Relaxed structures from a DFT study of gaseous CuH2; name: copper dihydride

They can include metastable forms and fragments. An ion may have rearranged or come apart. Learned potentials proposed many of the starting structures.

The neutral form of CuH2 (1 Cu and 2 H atoms, doublet), relaxed in ωB97X-D3(BJ):
3
pbc="F F F"
Cu -0.311 0.288 -0.268
H -0.58 -1.202 -0.149
H 0.891 0.914 0.417

The cation of CuH2 (1 Cu and 2 H atoms, charge +1, singlet), relaxed in ωB97X-D3(BJ):
3
pbc="F F F"
Cu -0.728 0.679 -0.6
H 0.137 -0.649 0.225
H 0.591 -0.03 0.375

The anion of CuH2 (1 Cu and 2 H atoms, charge -1, singlet), relaxed in ωB97X-D3(BJ):
3
pbc="F F F"
Cu 0 0 0
H -0.881 -1.275 -0.312
H 0.881 1.275 0.313
